Relaxed structures: amorphous Sb40S37Se23

A learned potential made each cell by melting and quenching, and DFT then relaxed it at 0 K.

A cell of the glass, with its volume free (37 S, 40 Sb and 23 Se atoms), relaxed in r2SCAN+rVV10:
100
Lattice="14.2637 0 0 0 14.2637 0 0 0 14.2637" pbc="T T T"
Se 5.71 6.195 0.247
Sb 11.966 6.715 0.182
S 3.968 9.378 0.156
S 0.442 8.447 0.25
S 9.491 13.362 0.48
Se 11.707 10.198 0.926
Sb 13.023 13.33 0.946
Se 3.61 1.845 1.208
Se 14.07 1.484 1.415
Sb 7.08 3.012 1.435
Sb 1.871 11.134 1.474
Se 7.885 10.102 1.766
S 2.526 6.287 2.02
Sb 4.473 7.831 2.004
Sb 8.241 7.102 2.295
Se 3.928 12.585 2.298
Sb 11.813 2.477 2.375
Sb 7.831 13.387 2.536
S 0.077 12.356 2.735
S 8.617 4.623 2.867
Sb 2.474 0.461 3.071
Se 8.248 1.54 3.239
S 12.903 4.503 3.191
Se 10.523 7.386 3.481
Sb 14.138 8.485 3.484
Sb 10.569 10.021 3.496
S 10.079 13.016 3.568
Se 2.166 9.744 3.687
S 5.241 4.133 3.844
Se 1.726 3.312 4.347
Sb 2.586 5.836 4.501
S 4.449 0.67 4.647
S 6.817 7.19 4.742
Se 11.873 1.471 4.783
Se 12.762 10.031 5.042
Sb 7.292 4.851 5.076
S 0.365 6.798 5.236
Sb 6.844 10.381 5.416
S 6.93 12.906 5.357
Sb 3.983 2.843 5.582
Sb 12.813 3.751 5.602
Sb 9.345 12.977 5.94
S 9.248 10.417 6.059
S 3.491 8.332 6.209
S 10.598 4.62 6.254
Se 1.53 0.022 6.525
Sb 11.147 6.956 6.715
Sb 3.417 12.534 6.774
S 8.391 1.766 7.279
Sb 5.381 7.8 7.718
S 6.067 10.213 7.737
Sb 14.185 12.555 7.712
S 1.908 5.324 7.767
Se 8.812 7.293 7.776
Sb 1.741 7.811 7.9
S 1.848 11.095 8.049
S 11.834 1.879 8.238
Sb 6.11 1.985 8.224
S 6.08 4.443 8.742
Sb 11.249 10.199 8.719
Se 10.769 12.774 8.861
S 12.18 7.013 8.998
Se 4.467 13.545 8.978
Sb 9.652 1.635 9.441
S 2.692 2.466 9.358
Se 3.695 8.049 9.695
Sb 3.036 4.839 9.946
S 13.393 10.669 9.855
S 0.073 13.81 9.973
Sb 13.438 1.973 10.126
S 9.467 3.992 10.199
Sb 9.856 7.08 10.173
S 6.6 1.583 10.595
Sb 4.619 11.501 10.611
Se 9.728 9.663 10.705
S 7.006 6.979 10.91
Sb 7.123 4.128 11.011
Sb 12.251 12.827 11.09
Sb 12.944 5.092 11.363
Sb 3.469 1.467 11.519
S 1.581 9.5 11.489
S 1.07 5.461 11.578
Se 6.98 11.929 11.643
Se 11.791 1.162 11.925
S 12.273 7.396 12.087
S 1.2 1.554 12.578
Se 4.121 3.707 12.711
Sb 13.701 9.912 12.669
S 3.565 12.487 12.65
Sb 8.309 0.496 12.905
Sb 2.371 7.85 13.098
Sb 7.171 7.891 13.115
Se 0.255 12.483 13.232
S 12.592 4.445 13.794
S 8.809 2.705 13.88
Se 9.261 6.345 14.027
Sb 5.606 12.267 13.954
S 6.193 0.467 14.142
Sb 9.426 10.839 14.132
Sb 1.855 3.293 14.19

A cell of the glass, with its volume free (37 S, 40 Sb and 23 Se atoms), relaxed in r2SCAN+rVV10:
100
Lattice="14.2341 0 0 0 14.2341 0 0 0 14.2341" pbc="T T T"
Sb 0.637 4.902 0.453
S 10.567 13.171 0.581
Sb 14.058 8.88 0.662
Sb 8.291 3.873 0.758
Sb 3.645 9.024 0.754
Sb 1.413 13.916 0.813
Se 6.22 8.657 0.895
Sb 5.724 12.975 1.057
S 10.481 2.732 1.256
S 11.864 9.866 1.344
S 5.153 4.824 1.362
Se 4.301 0.816 1.455
S 13.411 6.611 1.481
S 13.859 1.27 1.581
Sb 12.541 12.272 1.84
Se 8.787 6.097 2.002
Sb 9.489 0.605 2.128
S 3.292 10.942 2.259
Sb 6.197 6.695 2.627
S 3.161 7.527 2.786
Sb 4.958 3.036 3.246
S 1.466 13.276 3.243
Se 2.075 3.176 3.252
S 7.54 2.8 3.763
S 8.394 12.015 3.795
Sb 0.476 1.148 3.933
S 0.277 9.57 3.906
Se 11.271 0.664 4.025
Sb 9.692 9.753 3.997
S 11.523 7.411 4.223
Sb 2.762 9.509 4.223
S 11.654 11.062 4.674
S 6.171 9.35 4.752
Se 4.77 12.687 4.793
Se 13.021 4.227 5.036
Sb 10.606 5.253 5.078
Sb 13.902 7.462 5.09
Sb 2.331 5.15 5.159
Se 4.958 5.167 5.22
Sb 10.426 13.033 5.605
Sb 6.874 11.526 5.716
S 4.634 2.124 5.994
Sb 6.979 2.894 6.109
S 9.298 9.483 6.417
S 2.199 0.228 6.529
S 7.625 0.451 6.521
Sb 7.326 7.998 6.487
S 2.388 7.523 6.787
S 12.68 13.429 6.852
Sb 4.605 14.109 6.961
Sb 13.614 2.813 7.147
S 0.779 11.344 7.124
Se 1.785 3.892 7.391
S 10.531 2.185 7.489
Se 10.11 6.036 7.513
Se 13.069 8.077 7.517
Sb 12.602 11.112 7.965
Sb 2.803 10.16 8.118
Se 6.691 9.418 8.581
Sb 1.263 13.452 8.559
Sb 8.577 1.101 8.68
Sb 0.941 7.033 8.707
S 12.99 4.171 9.087
Se 9.793 13.074 9.078
Sb 10.529 4.081 9.215
Se 6.798 5.749 9.195
Sb 5.081 3.73 9.333
Sb 12.07 0.142 9.455
Sb 4.973 7.568 9.459
S 3.174 12.244 9.489
S 3.277 1.385 9.962
S 1.702 9.065 9.974
S 10.57 9.818 10.211
S 13.055 12.12 10.199
S 3.298 5.165 10.314
Se 6.465 13.658 10.367
Sb 9.22 7.875 10.756
S 11.259 6.411 10.864
Sb 1.444 2.769 11.052
S 10.773 1.455 11.34
Sb 5.562 10.795 11.544
Se 6.201 3.074 11.589
Se 0.321 0.568 11.916
Sb 4.826 0.877 11.983
Se 5.485 8.137 11.956
Sb 8.496 13.353 12.08
S 13.272 8.602 12.535
Sb 11.387 10.166 12.573
Se 13.249 4.084 12.656
S 8.995 4.676 12.764
Sb 3.932 5.167 12.778
Se 7.698 11.025 12.971
Sb 12.403 1.608 13.172
S 2.715 3.002 13.193
S 1.827 6.49 13.232
Sb 10.992 6.009 13.313
Se 9.537 8.334 13.361
Se 4.062 11.912 13.411
Se 7.174 0.502 13.906
S 14.1 12.124 14.182

A cell of the glass, with its volume free (37 S, 40 Sb and 23 Se atoms), relaxed in r2SCAN+rVV10:
100
Lattice="14.2386 0 0 0 14.2386 0 0 0 14.2386" pbc="T T T"
Sb 1.684 11.872 0.383
Se 1.594 0.245 0.55
S 2.722 3.501 0.634
Se 14.2 5.537 0.746
Sb 2.758 6.493 1.09
S 10.569 14.051 1.22
Sb 8.431 1.096 1.275
S 12.465 8.885 1.395
S 8.538 5.078 1.622
Sb 10.753 4.033 1.669
Se 5.449 6.723 1.692
Sb 4.75 9.599 1.704
Se 3.992 12.274 1.713
Sb 10.353 7.636 1.892
Se 2.22 9.067 1.91
S 5.681 2.531 2.132
S 0.207 11.763 2.373
S 7.386 13.5 2.67
Sb 0.143 14.216 2.705
S 9.625 2.385 3.414
S 2.472 5.883 3.422
S 11.32 5.876 3.35
Sb 5.401 0.465 3.528
S 13.94 3.403 3.475
Sb 14.119 5.899 3.592
Sb 7.802 4.037 3.831
Sb 2.631 11.793 4.15
Sb 5.205 6.619 4.262
S 7.578 7.463 4.362
S 1.95 14.128 4.44
Sb 10.157 13.057 4.517
S 9.829 10.609 4.553
Se 13.336 8.968 4.865
Se 3.124 3.218 4.986
S 4.348 8.864 4.972
Sb 6.348 10.328 4.957
Se 12.75 13.098 5.246
S 6.629 1.59 5.391
Se 4.77 12.35 5.673
Sb 0.557 3.053 5.773
Se 9.419 4.673 5.859
S 0.229 5.432 6.257
Sb 1.194 8.465 6.3
S 10.267 7.85 6.606
Sb 13.079 10.913 6.608
S 1.355 11.013 6.622
Sb 8.077 6.816 6.718
Sb 4.635 1.985 6.841
S 11.303 1.99 6.91
Se 9.089 13.305 6.859
Sb 3.348 5.312 6.973
Sb 9.705 10.277 7.025
Se 7.126 9.88 7.406
S 5.566 4.19 7.501
Sb 9.084 2.509 7.805
Sb 11.358 14.104 8.197
S 0.097 8.55 8.564
Se 3.674 7.614 8.714
Se 2.35 13.892 8.746
Se 2.266 3.784 8.772
Sb 11.534 5.928 9.032
S 9.794 4.24 9.471
Sb 1.746 10.243 9.478
S 13.614 1.357 9.57
Sb 4.709 13.306 9.618
S 5.721 1.353 9.712
S 14.087 11.893 9.824
Se 9.604 0.731 9.876
S 6.848 6.154 9.974
Se 10.543 11.549 10.304
Sb 4.477 3.506 10.371
S 10.248 7.551 10.391
Sb 1.947 6.767 10.497
Se 6.899 10.978 10.791
Sb 0.874 0.036 10.918
Se 12.974 5.122 11.086
Sb 5.476 7.784 11.238
Sb 12.033 2.667 11.368
Sb 12.682 10.665 11.473
Sb 8.679 5.988 11.621
S 2.828 2.059 11.688
Se 1.57 9.065 11.798
Sb 7.952 2.429 11.924
Sb 9.05 9.922 11.88
S 3.928 12.816 11.898
S 3.763 6.077 12.073
Sb 1.326 3.782 12.83
Se 7.419 0.132 13.012
S 6.007 3.657 13.053
Se 7.377 7.696 13.147
Sb 5.856 11.729 13.054
Sb 10.306 13.291 13.128
S 13.699 2.182 13.185
Se 12.964 12.556 13.194
S 9.94 2.799 13.337
S 4.545 9.636 13.491
Sb 12.966 7.453 13.714
S 10.75 6.364 14.009
S 9.257 11.189 13.978
Sb 4.584 1.948 14.163

A cell of the glass, with its volume free (37 S, 40 Sb and 23 Se atoms), relaxed in r2SCAN+rVV10:
100
Lattice="14.2597 0 0 0 14.2597 0 0 0 14.2597" pbc="T T T"
S 10.922 1.998 0.457
S 14.026 0.262 0.793
Sb 5.025 3.188 0.791
Sb 8.58 3.851 0.949
Se 0.214 7.134 0.972
Sb 1.248 2.305 1.258
S 10.271 5.648 1.309
Sb 1.875 9.108 1.333
Sb 10.531 9.67 1.582
S 8.495 11.172 1.58
Se 3.043 4.707 1.842
Se 6.636 5.512 1.964
S 4.513 11.817 1.977
S 12.125 11.42 2.155
Sb 7.939 7.72 2.312
Se 13.275 3.709 2.411
Sb 11.846 1.464 2.718
S 5.676 8.634 2.671
Se 5.435 1.861 3.036
Sb 3.202 13.677 2.986
Sb 10.972 5.147 3.678
Se 1.031 12.495 3.764
Se 9.841 2.809 3.93
Sb 5.585 10.773 3.963
Se 12.762 7.761 4.06
Se 9.732 13.637 4.059
Sb 6.576 3.684 4.529
Sb 0.584 4.52 4.494
Sb 11.503 11.76 4.526
S 9.673 10.095 4.67
S 9.125 6.541 4.796
S 3.539 9.831 4.92
Se 1.688 2.269 5.167
Sb 4.211 6.901 5.228
S 4.261 13.395 5.204
S 12.812 0.45 5.626
Sb 0.427 8.815 5.557
S 4.597 4.45 5.79
Sb 10.796 8.165 5.794
Sb 2.391 11.981 6.009
S 13.117 4.256 6.207
Sb 10.445 0.684 6.273
S 7.178 1.905 6.335
Se 1.845 6.732 6.492
Sb 14.128 2.056 7.034
Se 5.657 7.744 7.236
Sb 7.863 12.388 7.245
S 13.26 9.118 7.435
S 10.341 12.698 7.438
Sb 7.957 3.882 7.608
S 1.794 14.096 7.757
S 4.553 11.564 8.035
Se 10.689 5.936 8.16
Sb 4.58 2.088 8.322
Sb 3.748 9.187 8.252
Sb 13.55 11.902 8.408
S 8.026 10.395 8.653
Se 2.403 3.551 8.818
S 9.53 2.628 9.073
S 6.103 3.853 9.241
Sb 13.743 6.014 9.219
S 7.303 13.722 9.242
Sb 10.764 8.434 9.284
Se 12.765 0.008 9.607
S 1.25 10.927 9.578
Sb 2.833 12.85 9.625
Sb 3.611 5.6 9.933
S 13.069 3.781 10.091
S 12.148 10.839 10.151
Sb 10.713 4.48 10.304
Sb 6.618 11.573 10.34
S 4.674 8.736 10.539
Sb 10.737 12.882 10.488
S 4.528 1.016 10.573
S 1.431 6.427 10.814
S 8.853 8.156 10.814
Se 12.541 7.531 11.007
Sb 2.637 2.37 11.606
Sb 7.491 2.101 11.739
S 9.804 1.098 11.86
Sb 2.649 9.431 11.929
S 4.169 4.318 12.042
S 1.046 13.753 11.953
S 8.306 11.592 12.235
Se 3.899 11.683 12.459
Sb 13.232 0.698 12.686
Se 8.008 4.516 12.748
Sb 9.953 7.469 12.881
Se 11.815 12.8 12.984
Se 0.409 3.633 13.442
S 11.087 9.601 13.455
Sb 2.026 5.763 13.875
S 7.663 8.054 13.92
Se 0.467 10.571 13.925
Se 6.955 0.983 14.009
Se 3.446 1.315 14.011
S 3.632 8.341 13.988
Sb 6.983 10.509 14.029
Sb 1.964 12.707 14.008
Sb 9.559 14.24 14.049

A cell of the glass, with its volume free (37 S, 40 Sb and 23 Se atoms), relaxed in r2SCAN+rVV10:
100
Lattice="14.3041 0 0 0 14.3041 0 0 0 14.3041" pbc="T T T"
S 9.622 7.302 0.107
Se 1.868 4.057 0.503
Sb 10.001 12.447 0.859
Se 10.339 3.817 1.107
Sb 11.588 6.094 1.233
Se 1.451 0.686 1.265
S 1.699 11.281 1.266
S 4.963 1.916 1.399
S 0.477 7.594 1.378
Sb 13.62 10.562 1.393
S 6.941 5.175 1.544
Se 4.057 7.084 1.503
S 5.29 12.638 2.016
S 13.097 12.899 2.081
S 7.605 10.122 2.191
Sb 1.583 5.675 2.51
S 9.129 13.905 2.632
Sb 12.954 2.26 2.738
Sb 2.906 2.258 2.811
Sb 1.166 13.012 2.948
Se 10.911 9.309 3.027
Sb 8.097 3.547 3.053
S 13.451 4.638 3.12
Sb 5.81 0.442 3.163
Sb 8.46 8.053 3.28
S 4.248 10.089 3.906
Sb 6.327 11.385 3.86
S 5.838 7.001 4.183
Sb 12.854 8.165 4.345
S 3.689 0.47 4.401
S 11.088 2.114 4.431
Sb 10.896 13.924 4.361
Se 0.343 1.387 4.595
S 9.148 5.197 4.594
S 13.94 10.332 4.696
Se 6.059 3.377 4.952
S 2.406 7.689 5.43
Se 8.187 8.956 5.748
Sb 4.735 8.577 5.751
Sb 7.027 5.554 5.901
Sb 10.443 10.252 5.976
S 2.243 4.012 6.072
Se 8.984 13.5 6.101
Sb 14.16 3.393 6.177
S 11.749 8.218 6.542
Se 1.935 11.861 6.652
Sb 5.848 14.262 6.916
Sb 0.746 9.589 6.954
Se 12.508 13.038 7.073
Sb 2.047 6.116 7.386
S 11.503 4.819 7.491
S 5.661 11.826 7.462
Sb 9.89 2.93 7.655
S 4.447 6.032 7.894
Se 3.588 0.394 8.169
S 14.095 2.015 8.247
S 9.936 10.616 8.445
Sb 10.275 13.1 8.381
S 8.259 4.505 8.628
Sb 9.908 6.355 8.73
Se 7.496 0.735 8.808
Sb 3.548 12.107 8.753
Sb 4.499 3.769 8.98
Se 7.063 8.068 8.959
Se 2.683 8.858 9.072
Sb 14.126 13.011 9.132
Se 13.496 10.449 9.265
S 10.799 2.075 9.799
Sb 12.823 3.471 9.874
Sb 7.488 10.422 9.978
S 2.331 4.083 10.097
S 13.721 7.119 10.261
Sb 1.758 1.694 10.624
Sb 5.208 7.336 10.727
Sb 5.842 1.365 10.774
Sb 0.819 9.075 10.837
S 12.355 13.424 10.787
Se 5.846 4.739 10.962
S 10.477 5.624 11.014
Se 5.405 13.233 11.434
S 9.138 9.657 11.642
S 5.547 10.001 11.74
Se 1.675 12.722 11.799
Se 13.969 2.283 12.022
Sb 11.914 7.383 11.998
Sb 9.031 13.971 12.076
Se 7.777 1.912 12.44
S 2.63 6.705 12.509
S 3.337 1.845 12.6
S 6.519 7.045 12.917
Sb 13.584 13.39 12.933
Se 12.844 10.848 13.228
Sb 7.345 9.412 13.322
Sb 3.53 13.81 13.326
S 12.852 5.653 13.46
S 10.831 0.054 13.748
Sb 4.095 5.223 13.889
Sb 8.431 5.2 13.859
Se 7.731 12.64 13.896
Sb 2.399 8.401 14.297

A cell of the glass, with its volume free (37 S, 40 Sb and 23 Se atoms), relaxed in r2SCAN+rVV10:
100
Lattice="14.3077 0 0 0 14.3077 0 0 0 14.3077" pbc="T T T"
Sb 4.627 12.094 0.061
Sb 9.78 11.328 0.704
Se 9.358 3.171 0.806
Sb 7.505 0.18 0.902
Se 12.279 12.024 0.867
Sb 1.261 12.847 1.202
Se 13.22 8.277 1.412
S 6.663 12.207 1.385
Sb 2.154 8.608 1.649
S 3.497 13.641 1.664
Sb 11.588 4.168 1.798
S 4.538 9.3 1.836
S 2.421 6.2 1.851
Sb 10.687 7.801 1.865
S 0.244 0.631 2.026
Sb 11.669 0.422 2.14
S 6.032 1.355 2.527
Sb 5.505 7.09 2.54
S 9.256 13.732 2.533
S 7.683 8.246 2.819
Sb 12.947 10.356 2.956
S 10.677 5.832 3.367
S 2.57 2.088 3.631
S 11.744 2.513 3.631
S 10.735 9.596 3.625
Sb 7.881 2.29 3.866
S 6.536 4.402 3.994
S 1.722 9.102 4.021
S 12.302 13.367 4.123
Sb 0.517 4.65 4.44
Sb 0.69 0.682 4.526
S 1.715 12.72 4.63
Sb 3.905 10.307 4.735
Se 6.721 11.438 4.772
S 13.583 6.809 4.95
Sb 7.579 9.029 5.163
Sb 3.928 2.924 5.5
Se 2.798 5.348 5.51
Se 5.148 8.127 5.63
Se 6.846 0.996 5.945
Sb 10.772 14.15 5.866
Sb 7.605 5.475 5.965
S 9.948 11.886 6.118
Se 9.462 3.712 6.163
S 14.004 3.399 6.414
Sb 0.841 7.977 6.438
S 13.702 9.983 6.528
Sb 0.992 11.867 6.908
Sb 11.918 5.533 7.118
S 3.017 10.463 7.096
Sb 7.728 12.31 7.09
S 2.513 1.814 7.257
Se 10.593 7.774 7.42
Se 12.747 14.039 7.549
Se 6.177 4.395 7.896
Sb 7.809 2.352 7.965
Sb 3.844 14.183 8.154
Sb 1.163 4.312 8.278
S 13.956 6.465 8.44
Se 7.945 10.043 8.413
S 9.263 13.358 9.284
Sb 11.145 0.715 9.378
Se 10.838 4.733 9.514
Se 5.682 1.081 9.561
S 11.766 10.393 9.62
S 4.873 11.885 9.713
S 2.126 0.072 9.92
Sb 11.067 7.342 9.942
Se 14.287 2.783 10.048
S 0.742 11.206 10.134
Sb 1.613 8.825 10.345
Sb 9.466 11.046 10.354
Sb 5.373 9.556 10.512
S 2.667 5.538 10.725
S 8.729 7.785 10.711
Sb 6.514 13.164 11.146
Sb 3.706 3.428 11.211
S 12.314 13.889 11.18
Se 6.207 4.266 11.536
Sb 13.362 4.775 11.461
Sb 2.464 12.584 11.546
Se 8.942 1.519 11.668
Sb 12.982 10.731 11.762
S 3.337 9.31 11.996
Se 14.104 8.346 12.114
Se 6.703 10.533 12.458
Sb 9.739 3.998 12.582
S 12.018 3.082 12.728
S 4.997 14.092 12.888
Sb 10.827 0.408 12.994
Sb 9.053 7.954 13.139
S 9.198 12.818 13.14
Se 0.748 13.809 13.128
S 10.757 9.741 13.209
Se 11.071 6.332 13.416
Sb 2.31 5.951 13.56
S 0.237 4.735 13.727
Se 3.389 3.533 13.953
Sb 6.028 4.013 14.12
Se 5.967 6.58 14.278
